Relaxed point defects in AuBa2LuO4 (P4/mmm)

Each is one defect in a periodic cell, named by the atoms that it adds and removes. Nearby atoms may have rearranged, and its site needn't be the most stable one. Unless it was free, the lattice is the bulk crystal's, which may come from another functional.

One O vacancy (Au6Ba12Lu6O23, charge +2), loosely relaxed in r2SCAN:
47
Lattice="-4.2726 8.5451 0 -4.2726 -4.2726 -8.4389 -4.2726 -4.2726 8.4389" pbc="T T T"
O -4.234 -4.128 -6.407
Ba -6.518 -2.232 -6.267
Ba -6.432 2.163 -6.309
O -4.713 2.104 -4.252
O -6.364 -4.112 -4.218
O -6.321 -0.677 -4.209
Lu -8.453 -0.029 -4.223
Lu -4.331 0.076 -4.236
O -8.103 2.166 -4.19
Lu -8.482 4.195 -4.208
O -6.492 4.944 -4.233
Ba -10.729 2.068 -2.306
Ba -6.528 -2.236 -2.155
Ba -6.299 6.503 -2.18
Ba -6.382 2.109 -2.132
O -8.601 -4.289 -1.964
O -4.232 -4.017 -2.032
O -4.31 -0.15 -2.036
O -8.466 0.042 -1.992
O -4.372 4.171 -1.991
Au -8.502 -8.455 0.035
Au -8.582 -4.395 0.036
Au -4.232 -4.157 -0.04
Au -4.311 -0.092 -0.039
Au -8.541 0.001 -0.002
Au -4.269 4.273 -0.002
O -8.58 -4.533 2.028
O -4.324 -0.051 1.963
O -8.62 -0.041 1.989
O -8.489 4.29 1.961
O -4.169 4.373 1.987
Ba -10.561 2.234 2.158
Ba -6.354 -2.069 2.302
Ba -6.417 2.134 2.299
Ba -6.45 6.352 2.307
O -6.449 -4.435 4.215
O -4.271 -2.138 4.219
O -6.483 -0.277 4.219
Lu -8.631 0.025 4.219
Lu -4.296 0.003 4.221
O -8.213 2.143 4.234
O -4.6 2.127 4.2
Lu -8.518 4.267 4.216
O -6.331 4.546 4.216
Ba -6.363 -2.082 6.132
Ba -6.394 2.136 6.136
O -8.487 4.321 6.473

One Ba vacancy (Au6Ba11Lu6O24, charge -2), loosely relaxed in r2SCAN:
47
Lattice="-4.2726 8.5451 0 -4.2726 -4.2726 -8.4389 -4.2726 -4.2726 8.4389" pbc="T T T"
O -4.534 -4.442 -6.501
Ba -6.434 -2.148 -6.107
Ba -6.449 2.141 -6.109
Lu -4.249 -4.239 -4.341
Lu -4.253 -0.007 -4.331
O -6.406 -4.267 -4.193
O -4.429 -2.121 -4.179
Lu -8.545 0.01 -4.174
O -6.409 0.081 -4.16
O -8.598 2.151 -4.184
O -4.266 2.138 -4.098
O -6.407 4.153 -4.136
Ba -2.136 -2.135 -2.504
Ba -6.373 2.159 -2.359
Ba -6.409 -6.405 -2.308
Ba -6.334 -2.165 -2.33
O -8.462 -4.291 -1.971
O -4.342 -4.222 -2.019
O -4.265 -0.061 -1.985
O -8.622 0.003 -1.968
O -4.275 4.321 -1.98
Au -8.637 -4.17 0.001
Au -8.447 -0.104 0.004
Au -0.097 -0.087 -0.04
Au -4.277 -0.01 0
Au -4.264 4.282 0.003
Au -8.434 4.364 -0.04
O -8.258 4.417 1.939
O -8.82 -4.013 1.968
O -8.256 -0.239 1.973
O -4.297 0.031 2
O -4.242 4.259 2.005
Ba -6.367 -2.134 2.32
Ba -6.383 2.152 2.334
Ba -6.403 6.407 2.332
Lu -8.559 0.012 4.114
Lu -8.562 4.241 4.098
O -4.217 -2.147 4.233
O -4.27 2.138 4.172
O -6.405 -4.149 4.301
O -6.403 -0.079 4.282
Lu -4.267 -0.006 4.261
O -8.388 2.125 4.278
O -6.406 4.271 4.252
Ba -6.432 -2.155 6.091
Ba -6.476 2.169 6.107
O -8.469 4.261 6.42

One Au vacancy (Au5Ba12Lu6O24, charge -1), relaxed in r2SCAN:
47
Lattice="-4.2726 8.5451 0 -4.2726 -4.2726 -8.4389 -4.2726 -4.2726 8.4389" pbc="T T T"
O -8.541 4.251 -6.373
Ba -6.303 -2.244 -6.125
Ba -6.521 2.251 -6.13
O -6.42 -4.261 -4.154
Lu -4.273 -4.273 -4.201
Lu -8.531 -0.01 -4.231
Lu -4.286 0.009 -4.237
O -4.28 -2.127 -4.149
O -6.408 -0.002 -4.106
O -8.536 2.126 -4.125
O -6.398 4.259 -4.146
Ba -6.39 -2.165 -2.336
Ba -2.07 -2.062 -2.325
Ba -10.751 2.064 -2.324
Ba -6.423 2.164 -2.334
O -8.579 -4.385 -1.99
O -4.279 -4.258 -1.971
O -8.651 -0.051 -1.981
O -4.165 0.033 -1.987
O -4.236 4.38 -1.983
Au -8.585 -4.349 -0.004
Au -4.278 -4.274 -0.001
Au -8.624 -0.042 0.002
Au -4.194 0.039 -0.004
Au -4.231 4.349 0.002
O -8.58 -4.378 1.981
O -8.652 -0.036 1.985
O -4.167 0.05 1.979
O -8.547 4.254 1.969
O -4.237 4.386 1.987
Ba -6.394 -2.164 2.327
Ba -2.064 -2.06 2.321
Ba -10.745 2.066 2.324
Ba -6.427 2.163 2.329
O -6.419 -4.259 4.145
O -4.283 -2.127 4.125
O -6.409 0.002 4.104
O -8.536 2.127 4.144
Lu -4.272 -4.272 4.199
O -8.542 -2.137 4.22
Lu -8.532 -0.01 4.235
Lu -4.286 0.009 4.229
O -4.273 2.136 4.216
O -6.398 4.259 4.15
Ba -6.298 -2.251 6.131
Ba -6.515 2.244 6.127
O -4.277 -4.26 6.37

One interstitial O atom (Au6Ba12Lu6O25, charge -2), relaxed in r2SCAN:
49
Lattice="-4.2726 8.5451 0 -4.2726 -4.2726 -8.4389 -4.2726 -4.2726 8.4389" pbc="T T T"
O -4.65 -4.365 -6.463
Ba -6.355 2.474 -6.377
Ba -6.479 -2.248 -6.168
O -4.044 -2.073 -4.542
O -6.391 4.307 -4.477
Lu -4.293 0.064 -4.411
Lu -4.284 -4.215 -4.251
O -6.409 -0.287 -4.329
Lu -8.529 -0.008 -4.203
O -8.51 2.16 -4.238
O -6.406 -3.96 -4.092
O -4.462 2.151 -3.937
Ba -2.156 -2.011 -2.421
Ba -6.33 -1.979 -2.269
Ba -6.476 2.174 -2.325
Ba -10.731 1.885 -2.057
O -4.253 -0.189 -2.018
O -8.18 0.125 -1.982
O -8.31 4.473 -2.045
O -8.531 -4.814 -1.897
O -4.345 4.556 -1.923
Au -8.401 4.302 -0.058
Au -8.554 -4.233 0.001
Au -8.179 0.036 0.03
Au -4.264 0.019 -0.002
Au -0.373 -0.01 -0.038
O -10.685 0.104 0.017
Au -4.398 4.299 0.049
O -8.578 -3.666 1.902
O -8.441 4.083 1.917
O -4.275 0.219 2.014
O -4.5 4.088 2.033
O -8.307 -0.053 2.054
Ba -10.544 1.959 2.099
Ba -6.334 -1.981 2.268
Ba -6.354 6.413 2.33
Ba -6.377 2.047 2.402
O -4.097 -2.105 3.958
Lu -4.286 -4.232 4.121
O -6.416 -4.031 4.116
O -8.507 2.161 4.206
O -6.398 -0.229 4.3
Lu -8.521 0.009 4.313
Lu -4.256 -0.016 4.41
O -4.529 2.12 4.52
O -6.416 4.334 4.485
Ba -6.476 -2.252 6.159
Ba -6.542 2.392 6.332
O -4.51 -4.204 6.377

One interstitial O atom (Au6Ba12Lu6O25, charge -1, atomic moments summing to 0.8 μB), loosely relaxed in r2SCAN:
49
Lattice="-4.2726 8.5451 0 -4.2726 -4.2726 -8.4389 -4.2726 -4.2726 8.4389" pbc="T T T"
O -4.567 -4.354 -6.476
Ba -6.363 2.352 -6.257
Ba -6.472 -2.208 -6.146
O -4.05 -2.076 -4.492
Lu -4.282 0.056 -4.37
O -6.394 4.301 -4.449
O -6.408 -0.249 -4.299
Lu -4.278 -4.214 -4.235
Lu -8.533 -0.004 -4.211
O -8.525 2.163 -4.231
O -6.405 -3.989 -4.137
O -4.463 2.153 -3.965
Ba -2.155 -2.032 -2.405
Ba -6.34 -2.017 -2.296
Ba -6.473 2.183 -2.332
Ba -10.726 1.978 -2.178
O -4.07 -4.071 -2.035
O -4.255 -0.197 -2.003
O -8.251 0.132 -1.968
O -8.538 -4.747 -1.922
O -4.344 4.529 -1.928
Au -8.427 4.3 -0.05
Au -8.547 -4.24 -0.001
O -10.682 0.03 -0.001
Au -8.306 0.035 0.028
Au -4.263 0.025 -0.003
Au -0.238 0.013 -0.032
Au -4.387 4.295 0.045
O -8.556 -3.739 1.921
O -8.458 4.089 1.924
O -8.384 -0.056 2.039
O -4.279 0.234 1.998
O -4.47 4.109 2.029
Ba -10.566 2.01 2.177
Ba -6.35 -2.012 2.281
Ba -6.349 6.412 2.33
Ba -6.384 2.078 2.397
O -4.086 -2.103 3.975
Lu -4.281 -4.232 4.12
O -6.408 -4.029 4.158
O -8.527 2.162 4.213
O -6.405 -0.213 4.269
Lu -8.529 0.01 4.314
Lu -4.263 -0.003 4.368
O -6.414 4.323 4.449
O -4.503 2.128 4.476
Ba -6.458 -2.215 6.15
Ba -6.522 2.318 6.257
O -4.432 -4.173 6.395

One interstitial Ba atom (Au6Ba13Lu6O24, charge +2), loosely relaxed in r2SCAN:
49
Lattice="-4.2726 8.5451 0 -4.2726 -4.2726 -8.4389 -4.2726 -4.2726 8.4389" pbc="T T T"
O -8.347 4.232 -6.498
Ba -6.495 -2.05 -6.161
Ba -6.685 1.892 -6.058
O -6.519 -0.106 -4.356
O -4.473 2.155 -4.382
Lu -4.259 -4.224 -4.32
O -6.432 -4.075 -4.317
Lu -4.327 0.035 -4.286
O -6.401 4.364 -4.264
O -4.228 -2.096 -4.24
O -8.684 2.154 -4.168
Lu -8.665 0.003 -3.942
Ba -6.478 -5.894 -2.359
Ba -6.319 -2.096 -2.365
Ba -6.355 2.285 -2.356
Ba -6.472 6.32 -2.32
O -8.53 -4.093 -2.066
O -4.351 0.124 -2.065
O -4.298 -4.208 -1.97
O -4.354 4.172 -1.92
O -7.985 -0.002 -1.816
Ba -9.972 -0.142 -0.417
Au -8.595 -4.174 -0.063
Au -4.333 0.029 -0.079
Au -0.339 0.018 0.027
Au -8.466 4.31 0.039
Au -4.449 4.295 0.079
Au -6.993 0.054 0.23
O -8.565 0.263 1.685
O -8.619 -4.359 1.91
O -4.223 -0.062 1.894
O -8.33 4.363 2.058
O -4.589 4.42 2.1
Ba -2.167 -2.036 2.247
Ba -6.195 -2.321 2.319
Ba -6.437 2.368 2.263
Ba -6.429 -6.209 2.398
Lu -8.583 -0.016 3.849
O -6.391 -4.196 4.109
Lu -4.328 0.049 4.097
O -4.592 2.177 4.111
O -4.058 -2.121 4.209
O -6.467 -0.24 4.193
O -8.426 2.152 4.207
Lu -8.485 4.303 4.526
O -6.431 4.276 5.405
Ba -6.597 1.597 6.039
Ba -6.625 -2.162 6.117
O -5.018 -4.259 6.543

One interstitial Lu atom (Au6Ba12Lu7O24, charge +3), loosely relaxed in r2SCAN:
49
Lattice="-4.2726 8.5451 0 -4.2726 -4.2726 -8.4389 -4.2726 -4.2726 8.4389" pbc="T T T"
O -8.37 3.757 -6.587
Ba -6.489 -2.233 -6.142
Ba -6.492 1.506 -6.089
O -6.392 4.611 -4.876
O -6.429 -0.313 -4.385
O -6.339 -4.177 -4.294
O -4.123 -2.101 -4.346
Lu -8.476 4.28 -4.228
Lu -8.579 -0.034 -4.089
Lu -4.313 0.049 -4.125
O -8.367 2.129 -4.096
O -4.697 2.157 -4.006
Ba -6.397 -6.236 -2.318
Ba -6.297 -2.18 -2.34
Ba -2.181 -2.077 -2.342
Ba -6.435 2.12 -2.119
O -8.601 -4.335 -1.996
O -8.006 -0.057 -1.968
O -4.261 -0.148 -1.977
O -8.347 4.341 -2.035
O -4.434 4.453 -2.001
Au -8.391 -0.26 -0.087
Au -4.396 8.396 -0.112
Au -8.534 -4.225 -0.014
Au -4.264 -0.027 0.004
Au -4.457 4.315 0.002
Au -8.388 4.364 -0.025
Lu -10.658 0.159 1.574
O -8.716 -0.575 1.881
O -8.453 -4.081 1.983
O -4.295 0.086 1.986
O -4.487 4.205 2.018
O -8.381 4.409 1.982
Ba -6.36 -5.569 2.328
Ba -6.319 -1.99 2.263
Ba -6.352 2.169 2.313
Ba -6.406 6.406 2.309
O -6.406 -3.974 4.129
O -8.496 2.173 4.086
O -4.056 -2.102 4.203
O -6.478 -0.166 4.163
Lu -4.28 0.002 4.217
O -4.485 2.116 4.229
Lu -8.603 -0.014 4.253
Lu -8.463 4.337 4.313
O -6.392 4.325 4.76
Ba -6.44 1.99 6.119
Ba -6.447 -2.088 6.158
O -4.744 -4.169 6.44

One interstitial Lu atom (Au6Ba12Lu7O24, charge +2, atomic moments summing to 0.4 μB), loosely relaxed in r2SCAN:
49
Lattice="-4.2726 8.5451 0 -4.2726 -4.2726 -8.4389 -4.2726 -4.2726 8.4389" pbc="T T T"
O -8.427 3.793 -6.572
Ba -6.465 -2.256 -6.147
Ba -6.504 1.488 -6.089
O -6.388 4.657 -4.951
O -6.431 -0.333 -4.416
O -6.33 -4.16 -4.296
O -4.131 -2.091 -4.304
Lu -8.45 4.286 -4.261
Lu -8.579 -0.043 -4.078
Lu -4.306 0.058 -4.127
O -8.353 2.125 -4.093
O -4.747 2.161 -4.004
Ba -6.382 -6.251 -2.255
Ba -6.282 -2.186 -2.343
Ba -2.18 -2.07 -2.332
Ba -6.453 2.123 -2.107
O -8.606 -4.312 -1.99
O -7.952 -0.095 -1.995
O -4.279 -0.132 -1.971
O -8.32 4.334 -2.039
O -4.459 4.45 -2.014
Au -8.294 -0.298 -0.093
Au -0.217 -0.179 -0.104
Au -8.554 -4.196 -0.007
Au -4.265 -0.022 0.012
Au -4.468 4.313 -0.008
Au -8.349 4.38 -0.023
Lu -10.653 0.07 1.474
O -8.648 -0.535 1.885
O -8.461 -4.065 1.993
O -4.285 0.08 1.997
O -4.499 4.207 2.012
O -8.363 4.417 1.99
Ba -6.356 -5.596 2.321
Ba -6.32 -1.998 2.267
Ba -6.372 2.165 2.306
Ba -6.399 6.402 2.325
O -8.458 2.178 4.113
O -6.416 -3.916 4.17
O -4.045 -2.094 4.228
O -6.483 -0.177 4.179
Lu -8.627 -0.015 4.209
Lu -4.274 0.004 4.234
O -4.516 2.116 4.214
Lu -4.204 -4.197 4.322
O -6.393 4.335 4.771
Ba -6.464 1.994 6.117
Ba -6.442 -2.085 6.163
O -4.781 -4.198 6.43

One interstitial Au atom (Au7Ba12Lu6O24, charge +3), relaxed in r2SCAN:
49
Lattice="-4.2726 8.5451 0 -4.2726 -4.2726 -8.4389 -4.2726 -4.2726 8.4389" pbc="T T T"
O -8.452 4.298 -6.448
Ba -6.453 -2.139 -6.152
Ba -6.426 2.118 -6.179
O -6.422 -4.359 -4.22
O -4.199 -2.155 -4.244
O -6.393 -0.141 -4.204
Lu -8.524 -0.029 -4.217
Lu -4.318 0.032 -4.218
O -8.444 2.12 -4.218
O -4.275 2.132 -4.226
Lu -8.589 4.218 -4.22
O -6.419 4.339 -4.197
Au -6.455 6.355 -4.222
Ba -10.696 2.11 -2.387
Ba -6.454 -2.146 -2.286
Ba -6.423 2.118 -2.261
O -8.614 -4.26 -1.997
O -8.526 -0.033 -1.991
O -4.164 -0.03 -1.982
O -8.469 4.315 -1.993
O -4.311 4.298 -1.974
Ba -6.32 6.483 -1.36
Au -8.518 -8.51 0.015
Au -8.581 -4.245 -0.016
Au -8.533 -0.012 -0.01
Au -4.288 0.017 0.007
Au -4.247 4.244 0.016
Au -8.517 4.298 -0.017
Ba -6.356 -6.299 1.357
O -8.483 -4.297 1.972
O -4.344 -4.326 1.974
O -4.341 -0.002 1.988
O -8.596 0.059 1.981
O -4.237 4.244 1.996
Ba -6.418 -2.089 2.253
Ba -6.346 2.121 2.281
Ba -6.42 6.384 2.385
O -6.425 -4.45 4.178
Lu -4.26 -4.25 4.219
O -4.426 -2.156 4.215
Lu -8.51 -0.039 4.216
Lu -4.302 -0.001 4.216
O -6.435 0.129 4.213
O -4.269 2.121 4.216
O -6.423 4.299 4.22
O -8.714 2.128 4.256
Ba -6.42 -2.094 6.183
Ba -6.346 2.117 6.152
O -4.373 -4.297 6.464

One interstitial Au atom (Au7Ba12Lu6O24, charge +1), loosely relaxed in r2SCAN:
49
Lattice="-4.2726 8.5451 0 -4.2726 -4.2726 -8.4389 -4.2726 -4.2726 8.4389" pbc="T T T"
O -4.682 -4.251 -6.455
Ba -6.467 -2.105 -6.08
Ba -6.451 1.941 -6.054
O -6.404 4.276 -4.6
O -6.427 -0.087 -4.287
Lu -8.514 4.288 -4.256
Lu -4.274 0.001 -4.195
O -8.56 2.142 -4.201
O -4.364 2.134 -4.217
O -6.392 -4.157 -4.134
O -4.16 -2.128 -4.149
Lu -8.583 -0.003 -4.125
Ba -6.383 -6.192 -2.332
Ba -6.331 -2.156 -2.313
Ba -2.167 -2.168 -2.315
Ba -6.364 2.163 -2.327
O -8.483 -4.2 -1.969
O -4.262 0.059 -1.973
O -8.403 4.236 -1.976
O -4.427 4.289 -1.987
O -8.056 -0.02 -1.943
Au -8.54 -4.269 0.017
Au -10.669 0.007 0.013
Au -8.142 -0.005 0.017
Au -4.28 0.01 0.015
Au -0.384 0.019 0.019
Au -8.405 4.245 0.031
Au -4.411 4.304 0.021
O -8.596 -4.339 2
O -8.1 0.02 1.981
O -4.291 -0.039 2.001
O -8.356 4.253 2.037
O -4.438 4.327 2.028
Ba -6.373 2.169 2.348
Ba -6.379 -6.216 2.387
Ba -6.331 -2.138 2.35
Ba -2.17 -2.136 2.355
O -6.392 -4.169 4.125
O -4.155 -2.125 4.238
Lu -8.564 -0.005 4.168
Lu -4.268 0.011 4.228
O -8.532 2.141 4.244
O -4.396 2.141 4.182
O -6.414 -0.116 4.345
Lu -8.508 4.287 4.314
O -6.409 4.276 4.747
Ba -6.497 -2.126 6.136
Ba -6.432 1.935 6.098
O -4.768 -4.266 6.498

One interstitial Au atom (Au7Ba12Lu6O24, charge +2, atomic moments summing to 0.9 μB), loosely relaxed in r2SCAN:
49
Lattice="-4.2726 8.5451 0 -4.2726 -4.2726 -8.4389 -4.2726 -4.2726 8.4389" pbc="T T T"
O -8.495 4.067 -6.453
Ba -6.437 -2.115 -6.209
Ba -6.463 2.092 -6.103
O -6.486 -4.563 -4.354
O -8.315 -2.162 -4.292
O -4.581 -2.166 -4.312
Au -6.622 6.153 -4.273
Lu -4.39 -4.354 -4.245
Lu -4.256 0.026 -4.238
Lu -8.5 -0.038 -4.121
O -8.622 2.079 -4.088
O -6.465 4.075 -4.101
O -6.354 0.19 -3.983
Ba -6.51 -6.416 -2.379
Ba -6.433 -2.201 -2.292
Ba -6.473 2.165 -2.21
O -8.473 -4.247 -2.044
O -4.454 -4.229 -2.008
O -3.73 -0.061 -2.044
O -8.57 -0.247 -1.891
O -4.322 3.977 -1.907
Ba -6.067 6.614 -1.45
Au -4.192 0.003 -0.079
Au -8.422 4.355 -0.063
Au -8.469 -8.406 0.044
Au -8.659 -4.235 -0.049
Au -8.555 0.053 0.07
Au -4.225 4.183 0.069
Ba -6.199 -6.088 1.372
O -8.878 -4.268 1.929
O -4.555 0.007 1.882
O -8.294 4.163 1.94
O -8.597 0.447 2.047
O -4.173 4.357 2.062
Ba -6.433 -2.036 2.207
Ba -6.302 2.161 2.266
Ba -6.357 6.257 2.35
O -6.423 -4.636 3.617
O -4.58 -2.193 4.121
O -8.281 -2.11 4.09
Lu -4.313 -0.018 4.13
Lu -4.306 -4.303 4.21
Lu -8.534 0.021 4.271
O -6.441 0.301 4.266
O -6.438 4.167 4.273
O -8.754 2.142 4.853
Ba -6.405 -2.021 6.187
Ba -6.292 2.129 6.189
O -4.378 -3.97 6.48

O in place of one Ba atom (Au6Ba11Lu6O25, charge -2), loosely relaxed in r2SCAN:
48
Lattice="-4.2726 8.5451 0 -4.2726 -4.2726 -8.4389 -4.2726 -4.2726 8.4389" pbc="T T T"
O -4.684 -4.374 -6.531
Ba -6.52 1.987 -6.384
Ba -6.475 -2.193 -6.173
O -6.402 5.177 -4.627
O -6.409 3.679 -4.478
Lu -4.262 -4.174 -4.355
O -8.48 -2.093 -4.253
O -4.725 -2.053 -4.276
Lu -4.266 0.026 -4.331
O -6.417 0.345 -4.325
O -6.414 -4.3 -4.154
Lu -8.541 0.072 -4.232
O -8.721 2.2 -4.192
Ba -6.421 -6.42 -2.343
Ba -6.387 -2.152 -2.339
Ba -2.146 -2.016 -2.33
Ba -6.367 2.116 -2.34
O -8.324 4.447 -2.101
O -4.634 4.413 -2.055
O -8.445 -4.346 -1.971
O -4.442 -0.097 -1.985
O -8.548 -0.008 -2.008
Au -4.113 -4.106 -0.101
Au -0.11 -0.047 -0.053
Au -4.403 4.324 -0.083
Au -8.555 -4.137 -0.008
Au -8.349 -0.04 -0.018
Au -4.328 0.006 -0.002
O -4.131 -4.056 1.886
O -8.075 -0.1 1.948
O -4.211 4.281 1.916
O -8.633 -3.855 1.954
O -4.271 0.088 2.003
Ba -6.395 -2.15 2.327
Ba -2.177 -2.105 2.345
Ba -6.373 2.148 2.299
Lu -8.579 4.227 4.049
Lu -8.552 0.062 4.108
O -4.294 -2.142 4.23
O -8.162 2.166 4.225
O -6.404 4.352 4.195
Lu -4.276 0.011 4.254
O -6.409 -4.264 4.412
O -8.338 -2.097 4.401
O -6.402 0.012 4.394
Ba -6.364 -2.132 6.071
Ba -6.418 2.247 6.078
O -8.368 4.277 6.414

O in place of one Ba atom (Au6Ba11Lu6O25, charge -4), relaxed in r2SCAN:
48
Lattice="-4.2726 8.5451 0 -4.2726 -4.2726 -8.4389 -4.2726 -4.2726 8.4389" pbc="T T T"
O -4.656 -4.307 -6.52
Ba -6.436 1.844 -6.535
Ba -6.439 -2.26 -6.148
O -6.411 3.272 -4.749
O -6.405 0.192 -4.455
Lu -8.248 4.416 -4.371
O -4.76 -2.069 -4.32
Lu -4.199 -0.015 -4.332
Lu -8.549 0.075 -4.271
O -6.402 -4.264 -4.219
O -8.757 2.205 -4.088
O -6.412 5.614 -4.087
Ba -6.378 2.082 -2.518
Ba -6.388 -6.371 -2.365
Ba -6.369 -2.2 -2.383
Ba -2.154 -1.928 -2.052
O -8.495 -0.09 -2.059
O -4.473 4.307 -2.06
O -8.49 -4.275 -2.001
O -4.195 -4.128 -2.033
O -4.555 -0.097 -2.006
Au -8.36 -0.055 -0.068
Au -4.433 4.293 -0.082
Au -8.441 -4.158 -0.022
Au -4.193 -4.098 -0.032
Au -4.405 0.002 -0.023
Au -4.283 8.508 -0.028
O -8.419 -3.938 1.946
O -8.146 -0.023 1.901
O -4.374 4.337 1.917
O -4.182 -4.011 1.958
O -4.281 0.039 1.975
Ba -6.414 2.139 2.266
Ba -2.141 -2.07 2.408
Ba -6.428 -2.043 2.391
Lu -8.85 0.134 4.047
Lu -4.326 -4.323 4.138
O -8.06 2.17 4.133
O -4.282 2.174 4.131
Lu -4.282 0.009 4.226
O -6.411 4.386 4.209
O -8.342 -2.104 4.349
O -4.262 -2.132 4.271
O -6.434 -0.028 4.291
O -6.393 -4.134 4.627
Ba -6.402 2.184 6.022
Ba -6.503 -1.966 6.074
O -8.231 4.18 6.447

O in place of one Ba atom (Au6Ba11Lu6O25, charge -3, atomic moments summing to 0.9 μB), loosely relaxed in r2SCAN:
48
Lattice="-4.2726 8.5451 0 -4.2726 -4.2726 -8.4389 -4.2726 -4.2726 8.4389" pbc="T T T"
O -4.673 -4.361 -6.521
Ba -6.451 1.964 -6.396
Ba -6.455 -2.237 -6.153
O -6.412 3.427 -4.496
O -6.417 5.506 -4.475
O -6.405 0.276 -4.38
Lu -8.39 4.387 -4.36
O -4.761 -2.062 -4.303
Lu -4.229 0.001 -4.338
Lu -8.539 0.078 -4.258
O -6.407 -4.283 -4.181
O -8.772 2.203 -4.103
Ba -6.426 -6.411 -2.354
Ba -6.383 -2.17 -2.375
Ba -6.379 2.086 -2.398
Ba -2.133 -1.998 -2.218
O -4.087 -4.033 -2.063
O -4.547 4.367 -2.062
O -8.512 -4.286 -1.996
O -8.516 -0.08 -2.041
O -4.506 -0.087 -1.998
Au -4.142 -4.084 -0.062
Au -8.37 -0.068 -0.052
Au -4.405 4.333 -0.081
Au -8.512 -4.143 -0.02
Au -0.062 -0.054 -0.037
Au -4.355 -0.012 -0.017
O -4.148 -4.054 1.927
O -8.524 -3.898 1.945
O -8.14 -0.078 1.916
O -4.286 4.352 1.916
O -4.256 0.023 1.983
Ba -6.405 2.139 2.299
Ba -6.409 -2.082 2.356
Ba -2.155 -2.096 2.384
Lu -8.711 0.095 4.064
O -4.26 2.177 4.119
Lu -8.585 4.22 4.098
Lu -4.28 0.012 4.234
O -8.095 2.164 4.191
O -6.408 4.375 4.206
O -8.306 -2.105 4.336
O -4.293 -2.142 4.275
O -6.426 -0.022 4.297
O -6.397 -4.239 4.544
Ba -6.393 2.206 6.044
Ba -6.445 -2.043 6.062
O -8.275 4.214 6.439

O in place of one Lu atom (Au6Ba12Lu5O25, charge -1), loosely relaxed in r2SCAN:
48
Lattice="-4.2726 8.5451 0 -4.2726 -4.2726 -8.4389 -4.2726 -4.2726 8.4389" pbc="T T T"
O -3.932 -3.843 -6.63
Ba -6.038 -2.33 -6.131
Ba -6.608 2.563 -6.111
O -9.226 3.542 -4.674
O -6.483 0.624 -4.365
O -8.026 -2.139 -4.285
Lu -8.498 -0.087 -4.319
O -6.289 -4.605 -4.194
Lu -4.372 0.125 -4.221
O -8.894 2.213 -4.151
O -4.556 -2.006 -4.092
O -6.294 4.083 -4.071
Ba -2.486 -2.439 -2.523
Ba -6.272 -2.298 -2.257
Ba -6.653 2.253 -2.281
Ba -10.724 2.082 -2.212
O -8.596 0.107 -2.075
O -8.425 -4.198 -2.03
O -4.55 0.294 -1.972
O -3.863 4.241 -1.988
O -4.466 -4.39 -1.83
Au -8.555 0.015 -0.065
Au -12.65 0.111 -0.097
Au -8.455 -4.258 -0.019
Au -4.313 0.039 -0.01
Au -4.22 4.285 -0.022
Au -4.4 -4.309 0.111
O -8.542 -0.047 1.931
O -4.584 4.322 1.936
O -8.42 -4.346 1.974
O -4.082 -0.203 1.965
O -4.347 -4.199 2.101
Ba -6.536 2.197 2.231
Ba -6.381 -2.131 2.251
Ba -6.583 6.208 2.251
Ba -6.43 -6.353 2.392
O -6.283 0.374 4.065
O -8.603 2.097 4.12
O -8.029 -2.088 4.154
Lu -8.453 -0.013 4.25
Lu -4.253 0.01 4.18
O -6.401 4.101 4.179
Lu -4.345 -4.329 4.298
O -4.393 -2.141 4.297
O -6.488 -4.467 4.418
Ba -6.425 2.151 6.144
Ba -6.442 -2.256 6.203
O -8.409 4.118 6.4

O in place of one Au atom (Au5Ba12Lu6O25, charge -1), loosely relaxed in r2SCAN:
48
Lattice="-4.2726 8.5451 0 -4.2726 -4.2726 -8.4389 -4.2726 -4.2726 8.4389" pbc="T T T"
O -8.401 4.287 -6.543
Ba -6.349 -2.176 -6.172
Ba -6.346 2.156 -6.121
O -6.404 -4.297 -4.429
O -8.528 2.111 -4.352
Lu -8.498 -0.026 -4.27
O -6.417 4.226 -4.35
O -4.281 -2.14 -4.194
Lu -4.249 0.015 -4.185
Lu -8.549 4.259 -4.197
O -4.225 2.151 -4.06
O -8.426 -2.14 -4.007
O -6.375 0.056 -3.934
Ba -10.716 2.037 -2.382
Ba -6.375 -2.202 -2.328
Ba -1.941 -1.921 -2.265
Ba -6.494 2.133 -2.326
O -8.741 4.045 -2.054
O -8.656 0.218 -1.961
O -4.353 4.631 -1.963
O -8.304 -4.426 -1.95
O -3.905 -0.013 -1.945
Au -8.514 4.271 -0.09
Au -8.54 -4.299 0.024
Au -8.557 -0.035 0.01
Au -4.286 0.043 0.011
Au -4.227 4.31 -0.003
O -1.046 0.073 0.952
O -8.264 4.495 1.844
O -8.784 -4.224 2.008
O -8.472 -0.296 1.987
O -4.562 0.076 1.992
O -4.127 4.031 1.97
Ba -2.055 -2.035 2.213
Ba -6.482 -6.467 2.311
Ba -6.394 -2.072 2.326
Ba -6.39 2.121 2.291
O -8.614 2.12 3.895
O -6.396 -4.285 3.962
Lu -8.502 4.274 4.055
O -4.306 -2.126 4.183
Lu -4.272 0.012 4.246
O -6.359 4.152 4.182
Lu -8.531 0.007 4.287
O -6.403 0.115 4.331
Ba -6.487 2.283 6.111
Ba -6.177 -2.32 6.189
O -8.581 4.166 6.223
